Relaxed structures: amorphous Si77N18C5 at 2.630 g/cm³

A learned potential made each cell by melting and quenching, and DFT then relaxed it at 0 K.

A cell of the glass, at a fixed density (5 C, 18 N and 77 Si atoms), relaxed in r2SCAN+rVV10:
100
Lattice="11.604 0 0 0 11.604 0 0 0 11.604" pbc="T T T"
Si 8.342 11.462 0.027
Si 4.378 7.696 0.133
Si 1.569 0.521 0.242
Si 8.214 8.379 0.198
Si 7.059 3.258 0.422
Si 10.962 9.977 0.418
Si 1.473 7.548 0.667
N 2.953 8.482 0.827
Si 0.204 3.11 0.967
N 2.983 11.444 1.009
N 0.176 8.586 1.083
Si 4.598 0.564 1.153
N 0.5 1.413 1.201
N 10.11 3.47 1.193
Si 9.048 2.036 1.447
Si 9.507 5.094 1.494
Si 3.076 9.889 1.834
N 1.371 6.32 1.904
Si 5.652 6.837 1.949
Si 2.378 4.907 1.974
Si 7.178 4.999 1.952
C 10.606 10.59 2.235
Si 10.95 0.804 2.295
N 1.133 3.75 2.288
Si 7.296 8.753 2.267
Si 5.338 10.066 2.528
Si 8.697 10.745 2.462
Si 0.243 9.218 2.726
N 10.175 5.763 2.941
N 1.834 9.891 3.063
Si 0.205 6.263 3.235
Si 5.669 1.349 3.291
Si 7.977 1.212 3.405
N 3.413 4.911 3.384
Si 1.074 2.83 3.73
N 11.507 1.539 3.769
N 5.338 2.999 3.778
N 0.134 7.896 3.838
Si 4.438 6.262 3.902
N 2.678 2.246 4.03
Si 6.757 3.97 3.973
Si 3.804 3.525 4.331
Si 9.133 5.402 4.34
Si 7.528 8.146 4.479
Si 2.234 10.422 4.695
Si 5.976 9.902 4.795
Si 8.721 2.985 4.903
C 0.5 5.317 4.914
C 0.65 3.981 5.119
Si 2.888 0.933 5.171
Si 6.744 6.002 5.156
Si 10.597 1.536 5.269
Si 5.139 0.472 5.362
Si 0.927 7.85 5.41
Si 3.258 7.246 5.705
Si 4.008 9.405 5.843
Si 9.164 8.842 5.932
C 0.211 6.249 6.068
Si 10.109 11.013 6.143
Si 10.02 6.688 6.156
Si 7.519 11.301 6.233
Si 0.66 9.932 6.305
Si 0.36 2.875 6.642
Si 3.88 3.793 6.745
Si 8.109 3.363 7.108
Si 2.422 1.998 7.174
Si 7.726 5.644 7.365
Si 5.989 0.944 7.457
Si 7.581 9.366 7.639
Si 0.874 5.687 7.723
Si 3.194 5.831 7.703
N 9.296 6.395 7.725
Si 5.902 3.345 7.815
Si 4.001 9.395 8.159
Si 1.635 9.198 8.318
Si 10.214 11.474 8.433
Si 11.558 3.795 8.736
Si 5.912 8.095 8.659
Si 6.042 5.721 8.942
Si 9.275 3.458 9.148
Si 9.896 7.271 9.148
Si 4.672 11.456 9.083
Si 2.536 0.84 9.156
Si 0.613 7.346 9.255
Si 9.259 9.531 9.275
Si 0.72 10.994 9.381
Si 8.699 1.288 9.699
Si 6.282 2.062 9.718
Si 3.233 6.346 10.141
Si 7.708 4.784 10.333
N 2.058 1.645 10.63
Si 1.393 3.275 10.578
N 1.552 6.878 10.663
Si 6.147 8.867 10.824
N 0.546 10.897 11.133
Si 5.986 11.168 11.123
Si 9.171 6.371 11.186
C 9.293 9.826 11.167
Si 3.286 4.396 11.404
Si 4.864 2.627 11.564

A cell of the glass, at a fixed density (5 C, 18 N and 77 Si atoms), relaxed in r2SCAN+rVV10:
100
Lattice="11.604 0 0 0 11.604 0 0 0 11.604" pbc="T T T"
Si 1.872 8.535 0.136
Si 10.573 4.197 0.281
N 0.635 7.27 0.307
Si 7.782 2.989 0.437
Si 6.679 0.945 0.526
N 10.961 0.409 0.58
Si 3.69 7.157 0.764
N 9.485 2.933 0.888
Si 7.19 6.335 0.919
Si 0.989 11.411 0.868
Si 8.833 9.18 1.112
N 3.632 2.808 1.302
N 1.227 9.709 1.336
N 0.212 4.674 1.445
N 2.878 5.681 1.435
Si 1.149 6.147 1.528
Si 10.16 1.54 1.64
Si 3.495 1.079 1.792
Si 6.347 4.392 1.759
N 1.784 0.824 2.015
Si 3.927 4.365 2.084
Si 7.102 8.092 2.416
N 9.1 0.627 2.599
Si 6.14 0.255 2.718
Si 4.706 8.106 2.697
N 11.182 2.247 2.8
Si 0.905 8.991 2.929
Si 9.418 10.546 2.863
Si 0.08 3.875 2.955
N 0.845 7.18 2.965
Si 1.115 1.703 3.323
C 4.391 0.475 3.392
N 1.579 3.34 3.631
Si 7.945 1.327 3.715
Si 7.504 3.634 3.722
C 11.001 9.916 3.697
Si 3.918 10.149 3.834
Si 7.233 10.051 3.809
C 4.072 4.479 3.956
N 10.954 5.016 3.995
Si 8.298 7.171 4.207
Si 4.615 6.306 4.332
C 2.115 9.661 4.253
Si 9.288 5.063 4.467
Si 0.377 6.356 4.455
C 4.443 1.326 4.734
Si 5.155 3.161 4.701
N 1.373 0.839 4.765
Si 9.995 8.674 4.812
Si 2.451 4.123 4.854
Si 0.702 10.811 4.906
N 1.714 5.625 5.307
N 11.125 7.481 5.433
Si 6.536 6.532 5.608
Si 5.575 9.918 5.609
Si 2.759 1.294 5.727
Si 8.11 0.579 5.888
Si 2.425 8.772 5.891
Si 3.054 6.551 6.046
Si 5.696 0.575 6.089
Si 6.789 4.202 6.071
N 2.695 2.997 6.187
Si 9.167 10.129 6.421
Si 9.211 4.186 6.618
Si 0.334 8.289 6.768
Si 11.382 10.558 7.057
N 2.703 0.293 7.185
Si 9.468 1.976 7.19
Si 5.674 7.281 7.629
Si 2.963 10.184 7.61
Si 3.347 3.268 7.828
Si 5.336 1.755 8.103
Si 4.058 5.649 8.143
Si 5.126 9.484 8.091
Si 10.625 5.102 8.285
Si 2.005 1.306 8.493
Si 11.265 1.296 8.639
Si 7.617 1.941 8.64
Si 0.416 6.963 8.605
Si 8.78 9.426 8.575
Si 7.383 7.581 9.127
Si 8.655 5.685 9.355
Si 1.669 9.467 9.541
Si 2.413 6.394 9.699
Si 10.881 9.268 9.726
Si 8.371 11.496 9.652
Si 11.422 3.456 9.789
Si 2.072 4.073 9.843
Si 7.361 3.848 9.923
Si 5.247 4.86 10.188
Si 5.037 1.321 10.429
Si 2.011 11.576 10.406
Si 10.549 11.576 10.494
Si 5.41 9.504 10.553
Si 5.649 7.113 10.942
Si 3.833 3.172 11.162
Si 7.376 10.446 11.397
Si 9.25 6.04 11.536
Si 3.985 11.19 11.5
Si 10.599 7.86 11.58

A cell of the glass, at a fixed density (5 C, 18 N and 77 Si atoms), relaxed in r2SCAN+rVV10:
100
Lattice="11.604 0 0 0 11.604 0 0 0 11.604" pbc="T T T"
Si 11.333 2.973 0.124
Si 9.145 5.175 0.239
Si 9 2.426 0.388
Si 8.15 0.26 0.461
Si 1.298 7.221 0.695
Si 1.478 1.565 0.753
Si 5.904 7.235 0.976
N 4.793 10.62 1.138
Si 0.239 11.132 1.155
Si 3.585 5.413 1.528
Si 7.328 5.523 1.6
N 1.905 5.856 1.635
Si 1.47 9.262 1.832
Si 6.175 11.541 1.81
Si 5.33 3.024 1.865
Si 10.485 4.335 1.917
N 4.525 6.782 2.055
Si 9.451 8.81 2.177
N 6.681 4.011 2.259
Si 7.171 8.723 2.388
Si 3.652 10.016 2.386
Si 9.816 11.257 2.423
N 5.443 1.41 2.547
N 3.953 3.985 2.456
Si 9.776 2.263 2.662
Si 1.629 0.724 2.877
N 10.904 5.73 2.966
N 6.732 10.37 2.95
Si 1.032 5.779 3.146
N 3.118 11.499 3.151
C 7.752 6.122 3.361
Si 9.55 6.823 3.445
Si 4.914 7.351 3.673
N 4.508 9.073 3.673
Si 4.331 0.94 3.812
N 1.554 4.291 3.847
C 6.841 7.353 3.761
Si 7.11 4.376 3.935
Si 3.261 3.894 4.003
N 1.46 7.187 4.028
Si 0.886 8.857 4.069
Si 5.793 10.087 4.345
N 3.565 2.275 4.555
Si 8.677 2.837 4.625
Si 10.156 11.329 4.718
Si 0.388 1.188 4.819
N 5.129 11.549 4.963
Si 0.686 3.534 5.182
C 9.433 7.614 5.199
C 4.103 6.569 5.28
Si 7.551 7.874 5.383
Si 10.576 9.107 5.404
C 3.919 4.967 5.456
Si 2.381 7.281 5.473
N 6.888 9.464 5.529
Si 8.506 0.846 5.841
Si 5.619 4.069 5.802
Si 10.189 4.175 5.811
Si 3.23 2.073 6.291
Si 1.957 9.637 6.341
Si 10.223 6.429 6.43
Si 1.685 0.398 6.622
Si 2.451 4.315 6.665
N 6.806 7.034 6.694
Si 7.245 10.713 6.689
Si 5.123 11.578 6.739
Si 5.04 7.374 6.821
Si 0.975 6.263 6.921
Si 6.807 5.362 7.306
Si 4.073 9.525 7.432
Si 5.309 2.226 7.494
Si 11.527 9.329 7.557
Si 9.238 1.298 7.977
Si 10.193 3.368 7.981
Si 5.098 6.03 8.732
Si 9.55 6.636 8.695
Si 8.459 4.647 8.791
Si 0.694 7.502 8.814
Si 8.07 10.188 8.774
Si 10.531 11.117 8.801
Si 0.987 0.732 8.904
Si 2.312 3.98 8.948
Si 7.154 1.813 8.96
Si 0.319 2.983 9.437
Si 4.01 2.482 9.481
N 11.049 6.58 9.596
Si 4.201 9.095 9.745
Si 8.112 8.149 9.752
Si 3.33 5.624 10.093
Si 6.708 11.487 10.168
Si 5.916 7.593 10.252
Si 2.414 7.729 10.33
Si 2.768 0.788 10.51
Si 7.453 3.574 10.548
Si 10.179 10.84 11.085
Si 4.515 10.927 11.052
Si 5.124 3.585 11.209
Si 10.812 6.772 11.303
N 4.081 4.99 11.541
Si 9.568 8.671 11.504

A cell of the glass, at a fixed density (5 C, 18 N and 77 Si atoms), relaxed in r2SCAN+rVV10:
100
Lattice="11.604 0 0 0 11.604 0 0 0 11.604" pbc="T T T"
Si 5.178 1.917 0.133
N 1.087 0.906 0.53
Si 3.957 7.119 0.464
Si 11.003 0.739 0.902
C 10.587 10.494 0.944
Si 6.353 11.558 0.95
N 8.263 2.678 1.033
Si 1.695 7.523 0.992
Si 5.082 9.231 1.027
Si 0.422 5.552 1.117
Si 7.369 8.667 1.123
Si 2.236 11.384 1.165
Si 3.681 3.378 1.299
Si 7.417 4.153 1.57
Si 10.236 7.018 1.744
Si 0.639 9.656 1.671
Si 8.987 10.119 1.944
C 7.811 11.589 2.145
N 10.362 1.464 2.333
Si 8.644 1.615 2.318
Si 1.779 4.029 2.542
Si 5.049 6.391 2.467
N 3.088 0.407 2.621
N 4.397 9.518 2.634
Si 5.398 4.095 2.719
Si 8.7 5.626 2.734
Si 4.662 11.238 2.747
Si 7.125 7.29 2.946
N 1.205 2.593 3.312
Si 2.101 6.975 3.331
Si 11.36 1.73 3.666
N 2.383 5.245 3.682
Si 11.436 6.992 3.681
Si 4.055 8.174 3.692
Si 7.29 0.273 3.916
Si 2.182 1.22 3.874
N 8.01 1.89 3.916
Si 0.287 10.122 3.999
N 5.548 0.281 4.101
Si 9.503 9.781 4.219
C 0.663 0.286 4.414
Si 8.888 4.913 4.875
N 8.211 10.821 4.95
N 10.52 2.101 5.12
Si 5.354 3.984 5.068
N 3.162 1.766 5.199
Si 8.901 2.671 5.198
Si 3.15 4.897 5.24
Si 7.096 7.879 5.226
Si 4.593 0.768 5.526
Si 10.675 6.077 5.623
Si 6.896 5.637 5.812
Si 4.909 8.581 5.79
Si 1.384 9.21 5.926
Si 11.313 0.826 5.988
Si 9.494 8.107 5.993
N 1.926 4.074 6.231
Si 3.518 10.399 6.231
Si 2.255 2.384 6.617
Si 3.816 6.72 6.593
Si 6.201 2.221 6.661
Si 8.419 11.129 6.667
N 10.199 11.31 6.706
C 8.156 2.424 6.847
Si 0.777 5.218 6.982
N 0.876 1.38 7.134
Si 10.981 9.772 7.09
C 7.594 1.04 7.29
Si 1.742 7.326 7.445
Si 7.773 5.573 8.043
Si 5.403 5.953 8.12
Si 8.835 3.422 8.288
Si 5.266 3.607 8.284
Si 8.867 7.595 8.338
Si 7.445 9.474 8.372
Si 3.251 10.973 8.474
Si 3.365 2.444 8.639
Si 1.172 0.538 8.691
Si 11.39 4.224 8.802
Si 7.357 1.006 9.151
Si 0.113 10.084 9.229
Si 5.646 8.035 9.266
Si 4.865 0.828 9.619
N 8.288 2.401 9.639
Si 1.345 8.088 9.678
Si 3.493 9.021 9.714
Si 1.915 3.711 9.993
Si 9.879 7.642 10.443
Si 7.787 10.725 10.419
Si 5.768 3.858 10.484
Si 0.716 1.855 10.691
Si 10.675 5.449 10.695
Si 7.449 7.429 10.77
Si 10.044 9.985 10.817
N 9.209 4.517 10.918
Si 9.139 2.79 11.119
Si 3.741 4.932 11.125
Si 7.562 5.174 11.125
N 10.598 1.861 11.213
Si 3.918 10.73 11.209

A cell of the glass, at a fixed density (5 C, 18 N and 77 Si atoms), relaxed in r2SCAN+rVV10:
100
Lattice="11.604 0 0 0 11.604 0 0 0 11.604" pbc="T T T"
Si 4.662 4.232 0.053
Si 0.909 3.328 0.153
Si 0.183 7.301 0.166
Si 4.356 2.022 0.703
Si 3.666 7.832 0.801
Si 3.157 5.627 1.202
Si 8.781 4.071 1.546
Si 8.43 10.24 1.56
Si 2.28 2.184 1.714
Si 0.377 0.848 1.762
Si 8.036 0.854 1.789
Si 10.849 2.945 1.752
Si 4.334 9.732 1.924
Si 7.019 7.125 2.287
Si 11.099 7.341 2.338
Si 5.844 1.454 2.446
Si 9.185 6.061 2.674
Si 6.798 3.563 2.797
Si 6.433 9.415 2.892
Si 10.199 9.349 3.053
Si 3.306 5.174 3.424
Si 5.634 5.483 3.38
Si 0.427 10.851 3.389
Si 11.589 4.062 3.696
Si 2.865 10.755 3.654
Si 2.871 2.857 3.896
Si 8.918 1.214 4.045
Si 0.708 6.288 3.989
N 2.419 6.435 4.265
Si 4.369 1.095 4.353
Si 7.703 7.898 4.549
Si 9.628 4.874 4.612
C 9.219 9.066 4.627
Si 8.073 3.242 4.691
C 6.423 9.299 4.782
Si 11.081 0.69 4.893
N 7.774 0.334 5.09
Si 0.914 2.487 5.111
Si 7.873 10.246 5.346
Si 5.768 6.113 5.637
N 7.394 6.741 5.814
Si 2.931 6.959 5.835
N 4.59 7.346 5.781
Si 2.894 9.856 5.823
Si 11.003 6.083 5.926
N 5.052 1.009 6.028
N 7.179 2.847 6.118
Si 5.055 9.034 6.059
Si 6.8 1.176 6.249
N 2.033 8.357 6.283
Si 9.83 8.906 6.4
N 5.477 4.956 6.912
N 2.683 5.657 6.916
N 11.279 9.691 6.887
C 9.965 7.192 7.031
C 8.361 9.788 7.049
Si 11.279 11.409 7.049
Si 1.048 5.049 7.182
Si 1.566 2.829 7.338
Si 8.294 6.506 7.291
Si 4.021 1.357 7.444
N 3.346 2.957 7.365
Si 6.828 3.954 7.371
Si 2.063 11.552 7.424
Si 3.89 4.61 7.612
Si 0.908 8.673 7.586
N 8.289 4.834 7.693
N 7.307 0.749 7.837
C 5.51 9.375 7.77
N 10.064 0.259 8.243
Si 8.471 11.144 8.244
Si 7.18 9.036 8.252
N 7.48 7.347 8.566
Si 9.52 4.054 8.712
Si 10.911 7.295 8.655
N 6.371 3.222 8.842
N 4.849 1.03 8.954
Si 4.384 9.192 9.131
Si 6.52 1.518 9.163
Si 9.976 1.73 9.208
Si 11.526 5.155 9.167
Si 2.145 9.634 9.264
N 7.792 10.138 9.546
Si 0.601 2.371 9.558
Si 1.844 0.409 9.888
Si 3.432 5.122 9.874
Si 6.629 6.582 9.89
Si 6.518 4.312 10.229
Si 4.412 7.204 10.263
Si 4.075 0.674 10.467
Si 9.982 8.164 10.65
Si 8.293 1.478 10.938
Si 8.611 3.805 10.909
Si 1.403 5.423 11.092
Si 7.208 9.799 11.164
Si 10.01 10.457 11.217
Si 4.948 10.303 11.257
Si 1.76 8.958 11.529
Si 7.808 7.558 11.588
Si 0.639 11.026 11.578

A cell of the glass, at a fixed density (5 C, 18 N and 77 Si atoms), relaxed in r2SCAN+rVV10:
100
Lattice="11.604 0 0 0 11.604 0 0 0 11.604" pbc="T T T"
Si 7.723 8.061 0.15
Si 0.169 8.313 0.435
Si 10.261 2.547 0.563
Si 5.961 3.029 0.682
Si 9.677 9.094 0.95
Si 9.783 4.865 1.114
Si 3.758 7.645 1.084
Si 3.435 0.62 1.217
Si 8.073 1.866 1.172
Si 6.492 9.895 1.223
Si 8.48 11.129 1.252
Si 1.579 3.641 1.564
Si 5.68 4.802 2.145
Si 1.799 8.464 2.063
Si 1.989 10.774 2.195
Si 5.613 7.099 2.544
Si 4.76 1.917 2.644
Si 11.377 2.394 2.604
Si 3.448 4.334 2.882
Si 9.693 8.283 3.038
Si 9.954 5.983 3.159
Si 8.933 2.465 3.39
Si 5.823 10.491 3.434
Si 0.196 0.02 3.512
Si 9.236 0.104 3.599
Si 6.699 1.034 3.597
Si 7.61 7.52 3.739
N 3.89 2.907 3.839
N 3.02 5.736 3.806
N 11.484 5.629 3.895
C 1.389 8.128 3.871
Si 7.239 4.286 3.955
Si 3.538 10.742 3.96
Si 11.496 9.247 4.188
C 8.326 5.818 4.251
Si 1.444 6.317 4.257
Si 4.307 6.785 4.488
Si 2.931 8.682 4.823
Si 6.93 9.266 5.093
Si 1.856 0.373 5.154
Si 3.478 2.678 5.504
N 1.879 2.076 5.63
Si 11.334 5.265 5.576
Si 9.434 2.968 5.659
N 11.019 3.624 5.739
Si 8.759 10.567 5.68
Si 6.385 1.845 5.765
C 6.773 3.716 5.771
N 1.315 5.763 5.921
N 5.219 6.242 5.936
Si 8.572 5.849 6.111
N 4.692 1.651 6.264
Si 10.807 9.67 6.342
N 3.577 4.154 6.364
N 10.23 6.267 6.4
N 5.879 8.92 6.414
C 8.159 4.087 6.523
Si 5.261 4.598 6.542
Si 0.553 2.644 6.577
Si 6.012 7.316 7.03
Si 2.561 9.062 7.025
Si 8.084 0.732 7.057
N 11.038 1.422 7.138
C 9.634 1.88 7.141
Si 2.233 4.963 7.131
N 7.692 6.937 7.131
Si 4.725 9.866 7.304
Si 2.143 11.271 7.341
Si 10.783 7.611 7.402
Si 4.318 0.526 7.543
Si 11.521 11.456 7.679
N 1.209 3.701 7.798
Si 8.988 3.358 8.159
N 2.516 6.181 8.331
Si 1.408 7.595 8.333
Si 8.714 7.547 8.451
N 5.249 7.339 8.588
Si 5.211 4.317 8.85
N 10.215 4.362 8.934
Si 4.053 6.22 9.201
Si 7.535 1.092 9.305
Si 0.27 3.732 9.273
Si 5.28 8.94 9.316
N 7.939 2.814 9.428
Si 5.248 0.869 9.708
Si 7.631 9.188 9.722
Si 9.577 5.819 9.754
Si 11.225 11.081 9.919
Si 1.272 9.169 10.189
Si 6.952 4.001 10.294
Si 8.853 11.111 10.436
Si 0.173 1.731 10.51
Si 4.295 2.88 10.485
Si 3.612 9.179 10.917
Si 1.405 4.894 11.135
Si 3.607 5.682 11.409
Si 11.16 6.221 11.408
Si 2.282 2.119 11.516
Si 7.956 5.677 11.517
Si 4.879 11.006 11.511
